Relaxed structures from a DFT study of C2H5 adsorbed on Al/Co-terminated CoAl(110)

They can include metastable forms and reference structures, such as a clean host or a free molecule. Learned potentials proposed many of the starting structures, and made any amorphous part.

A slab (Al32C2Co32H5), relaxed in rev-vdW-DF2 with the first 32 atoms held:
71
Lattice="9.8332 0 0 -3.2777 9.2708 0 0 0 22.5" pbc="T T F"
Al 0 0 6
Co 2.458 0 6
Al 4.917 0 6
Co 7.375 0 6
Co -0.819 2.318 6
Al 1.639 2.318 6
Co 4.097 2.318 6
Al 6.555 2.318 6
Al -1.639 4.635 6
Co 0.819 4.635 6
Al 3.278 4.635 6
Co 5.736 4.635 6
Co -2.458 6.953 6
Al 0 6.953 6
Co 2.458 6.953 6
Al 4.917 6.953 6
Co 0.819 1.159 8.007
Al 3.278 1.159 8.007
Co 5.736 1.159 8.007
Al 8.194 1.159 8.007
Al 0 3.477 8.007
Co 2.458 3.477 8.007
Al 4.917 3.477 8.007
Co 7.375 3.477 8.007
Co -0.819 5.794 8.007
Al 1.639 5.794 8.007
Co 4.097 5.794 8.007
Al 6.555 5.794 8.007
Al -1.639 8.112 8.007
Co 0.819 8.112 8.007
Al 3.278 8.112 8.007
Co 5.736 8.112 8.007
Al 4.913 0.003 10.023
Al 9.829 0 10.001
Al 1.626 2.327 10.015
Co 4.105 2.319 10.001
Co 9.005 2.32 9.995
Al -1.64 4.636 10.014
Co 0.814 4.643 9.995
Al 3.277 4.639 10.001
Co 5.74 4.629 9.995
Al 4.926 6.947 10.015
Co -2.451 6.951 9.995
Co 2.456 6.964 10.004
Co -0.818 9.263 10.001
Co 4.086 9.269 10.004
Al 6.548 2.31 10.051
Al 0.005 6.962 10.051
Co 0.775 1.145 11.932
Co 2.457 3.523 11.932
Co 4.074 5.776 11.924
Co 5.745 8.14 11.925
Co 5.654 1.11 12.04
Al 3.177 1.23 12.045
Co 7.383 3.503 11.954
Co -0.841 5.777 11.954
Co 0.839 8.205 12.041
Al 8.166 1.171 12.113
Al 0.01 3.47 12.139
Al 4.921 3.478 12.131
Al 1.618 5.816 12.113
Al 6.527 5.814 12.136
Al -1.638 8.107 12.131
Al 3.322 8.08 12.099
C 2.072 8.965 13.681
H 5.308 0.812 13.885
H 1.003 8.636 13.886
H 2.96 7.25 14.761
C 2.941 8.35 14.807
H 3.986 8.696 14.757
H 2.537 8.64 15.79

A slab (Al32C2Co32H5), relaxed in rev-vdW-DF2 with the first 32 atoms held:
71
Lattice="9.8332 0 0 -3.2777 9.2708 0 0 0 22.5" pbc="T T F"
Al 0 0 6
Co 2.458 0 6
Al 4.917 0 6
Co 7.375 0 6
Co -0.819 2.318 6
Al 1.639 2.318 6
Co 4.097 2.318 6
Al 6.555 2.318 6
Al -1.639 4.635 6
Co 0.819 4.635 6
Al 3.278 4.635 6
Co 5.736 4.635 6
Co -2.458 6.953 6
Al 0 6.953 6
Co 2.458 6.953 6
Al 4.917 6.953 6
Co 0.819 1.159 8.007
Al 3.278 1.159 8.007
Co 5.736 1.159 8.007
Al 8.194 1.159 8.007
Al 0 3.477 8.007
Co 2.458 3.477 8.007
Al 4.917 3.477 8.007
Co 7.375 3.477 8.007
Co -0.819 5.794 8.007
Al 1.639 5.794 8.007
Co 4.097 5.794 8.007
Al 6.555 5.794 8.007
Al -1.639 8.112 8.007
Co 0.819 8.112 8.007
Al 3.278 8.112 8.007
Co 5.736 8.112 8.007
Al 4.921 0.007 10.046
Co 7.368 0.014 10.008
Al 1.641 2.317 10.003
Co 4.107 2.308 10
Al 6.553 2.323 10.032
Co 8.99 2.332 10.023
Co 0.81 4.635 9.995
Al 3.263 4.643 10.012
Co 5.748 4.626 10.006
Co -2.452 6.946 9.986
Al 0.001 6.951 10.012
Co 2.453 6.959 9.994
Al 4.912 6.958 9.996
Al -3.263 9.262 10.011
Co -0.81 9.267 9.994
Al 8.188 4.628 10.052
Co 0.852 1.171 11.927
Co 2.436 3.463 11.935
Co -0.802 5.809 11.95
Co 4.101 5.822 11.926
Co 0.802 8.085 11.95
Co 5.722 8.091 11.925
Al 4.823 3.536 12.037
Al 6.542 5.83 12.048
Al 8.287 1.092 12.051
Al 3.28 1.153 12.124
Co 5.756 1.252 12.052
Al 0.031 3.473 12.107
Al 1.655 5.783 12.148
Al -1.655 8.121 12.143
Al 3.27 8.111 12.104
Co 7.358 3.406 12.185
C 6.973 1.928 13.668
H 7.382 4.209 13.665
H 5.953 1.418 13.841
H 7.714 1.245 14.136
C 7.041 3.273 14.345
H 6.081 3.612 14.758
H 7.832 3.321 15.108

A slab (Al32C2Co32H5), relaxed in rev-vdW-DF2 with the first 32 atoms held:
71
Lattice="9.8332 0 0 -3.2777 9.2708 0 0 0 22.5" pbc="T T F"
Al 0 0 6
Co 2.458 0 6
Al 4.917 0 6
Co 7.375 0 6
Co -0.819 2.318 6
Al 1.639 2.318 6
Co 4.097 2.318 6
Al 6.555 2.318 6
Al -1.639 4.635 6
Co 0.819 4.635 6
Al 3.278 4.635 6
Co 5.736 4.635 6
Co -2.458 6.953 6
Al 0 6.953 6
Co 2.458 6.953 6
Al 4.917 6.953 6
Co 0.819 1.159 8.007
Al 3.278 1.159 8.007
Co 5.736 1.159 8.007
Al 8.194 1.159 8.007
Al 0 3.477 8.007
Co 2.458 3.477 8.007
Al 4.917 3.477 8.007
Co 7.375 3.477 8.007
Co -0.819 5.794 8.007
Al 1.639 5.794 8.007
Co 4.097 5.794 8.007
Al 6.555 5.794 8.007
Al -1.639 8.112 8.007
Co 0.819 8.112 8.007
Al 3.278 8.112 8.007
Co 5.736 8.112 8.007
Co 2.452 0.009 9.997
Al 4.915 0.003 10.003
Co -0.809 2.314 9.997
Al 1.643 2.325 10.049
Co 4.094 2.331 10.005
Al 6.57 2.308 10.016
Al -1.639 4.635 10
Co 0.827 4.628 10.004
Al 3.278 4.642 10.017
Co 5.737 4.635 9.988
Al -0.014 6.962 10.02
Co 2.463 6.954 9.996
Co 7.362 6.953 9.999
Co 4.098 9.262 10
Al 6.551 9.268 10.015
Al 4.907 6.94 10.053
Co 5.713 1.139 11.933
Co 7.403 3.506 11.927
Co -0.871 5.774 11.934
Co 0.818 8.161 11.936
Co 0.796 1.138 11.951
Co 2.471 3.58 12.037
Co 5.736 8.126 11.958
Al 3.26 1.188 12.11
Al 8.166 1.173 12.137
Al 0.009 3.475 12.14
Al 5.004 3.451 12.065
Co 3.991 5.68 12.052
Al 6.506 5.797 12.14
Al 1.538 5.867 12.061
Al -1.634 8.1 12.135
Al 3.282 8.091 12.134
H 2.754 3.643 13.718
C 3.622 4.455 13.699
H 4.46 3.827 14.101
H 2.318 5.924 14.707
C 3.248 5.365 14.892
H 4.043 6.099 15.079
H 3.108 4.765 15.808

A slab (Al32C2Co32H5), relaxed in rev-vdW-DF2 with the first 32 atoms held:
71
Lattice="9.8332 0 0 -3.2777 9.2708 0 0 0 22.5" pbc="T T F"
Al 0 0 6
Co 2.458 0 6
Al 4.917 0 6
Co 7.375 0 6
Co -0.819 2.318 6
Al 1.639 2.318 6
Co 4.097 2.318 6
Al 6.555 2.318 6
Al -1.639 4.635 6
Co 0.819 4.635 6
Al 3.278 4.635 6
Co 5.736 4.635 6
Co -2.458 6.953 6
Al 0 6.953 6
Co 2.458 6.953 6
Al 4.917 6.953 6
Co 0.819 1.159 8.007
Al 3.278 1.159 8.007
Co 5.736 1.159 8.007
Al 8.194 1.159 8.007
Al 0 3.477 8.007
Co 2.458 3.477 8.007
Al 4.917 3.477 8.007
Co 7.375 3.477 8.007
Co -0.819 5.794 8.007
Al 1.639 5.794 8.007
Co 4.097 5.794 8.007
Al 6.555 5.794 8.007
Al -1.639 8.112 8.007
Co 0.819 8.112 8.007
Al 3.278 8.112 8.007
Co 5.736 8.112 8.007
Co 2.456 0.011 10.004
Al 1.635 2.32 10.022
Co 4.086 2.316 10.004
Al 6.552 2.317 10.001
Co 9.015 2.31 10
Co 0.828 4.637 10
Co 5.727 4.638 9.995
Al 8.181 4.645 10.015
Co 2.463 6.947 9.995
Al -0.001 6.957 10.001
Al 4.916 6.954 10.014
Co 7.37 6.961 9.995
Al 1.648 9.264 10.015
Co 4.104 9.269 9.995
Al 0.005 0.01 10.051
Al 3.271 4.628 10.051
Co 5.745 1.187 11.924
Co 7.33 3.463 11.932
Co -0.821 5.841 11.932
Co 0.796 8.094 11.924
Co 0.839 1.253 12.041
Co 2.377 3.428 12.04
Al -0.1 3.548 12.044
Co 4.106 5.821 11.954
Co 5.714 8.095 11.954
Al 3.322 1.127 12.1
Al 8.195 1.155 12.131
Al 4.889 3.489 12.112
Al 1.643 5.796 12.131
Al 6.565 5.788 12.139
Al -1.66 8.135 12.114
Al 3.25 8.132 12.136
C 2.073 2.014 13.681
H 1.005 1.689 13.891
H 2.034 3.135 13.879
H 3.996 1.727 14.741
H 2.94 0.303 14.779
C 2.945 1.404 14.807
H 2.557 1.719 15.79

A slab (Al32C2Co32H5), relaxed in rev-vdW-DF2 with the first 32 atoms held:
71
Lattice="9.8332 0 0 -3.2777 9.2708 0 0 0 22.5" pbc="T T F"
Al 0 0 6
Co 2.458 0 6
Al 4.917 0 6
Co 7.375 0 6
Co -0.819 2.318 6
Al 1.639 2.318 6
Co 4.097 2.318 6
Al 6.555 2.318 6
Al -1.639 4.635 6
Co 0.819 4.635 6
Al 3.278 4.635 6
Co 5.736 4.635 6
Co -2.458 6.953 6
Al 0 6.953 6
Co 2.458 6.953 6
Al 4.917 6.953 6
Co 0.819 1.159 8.007
Al 3.278 1.159 8.007
Co 5.736 1.159 8.007
Al 8.194 1.159 8.007
Al 0 3.477 8.007
Co 2.458 3.477 8.007
Al 4.917 3.477 8.007
Co 7.375 3.477 8.007
Co -0.819 5.794 8.007
Al 1.639 5.794 8.007
Co 4.097 5.794 8.007
Al 6.555 5.794 8.007
Al -1.639 8.112 8.007
Co 0.819 8.112 8.007
Al 3.278 8.112 8.007
Co 5.736 8.112 8.007
Al 0 0.002 10.037
Co 2.454 0.002 9.994
Al 4.908 0.003 10.018
Co -0.812 2.316 9.987
Al 1.641 2.322 10.006
Co 4.092 2.321 9.992
Al 6.555 2.318 9.997
Al -1.631 4.631 10.017
Co 0.824 4.637 9.999
Co 5.736 4.641 9.998
Co 2.464 6.941 10.001
Al -0.003 6.952 10.009
Al 4.912 6.953 10.032
Co 7.355 6.956 10.018
Co 4.106 9.266 10.003
Al 3.285 4.647 10.053
Co 0.841 1.197 11.938
Co 5.745 1.192 11.931
Co 2.437 3.451 11.948
Co 7.355 3.453 11.92
Co -0.821 5.815 11.939
Co 0.79 8.097 11.939
Co 5.701 8.123 12.018
Al 3.295 1.15 12.142
Al 8.199 1.186 12.095
Al -0.023 3.497 12.14
Al 4.896 3.482 12.092
Al 6.58 5.732 12.113
Al 1.648 5.787 12.13
Co 4.161 5.908 12.062
Al -1.642 8.123 12.104
Al 3.2 8.16 12.064
H 5.873 8.33 13.803
C 5.138 6.161 13.894
H 6.002 5.537 14.221
H 4.279 5.652 14.364
C 5.322 7.568 14.462
H 4.365 8.035 14.733
H 5.979 7.574 15.35
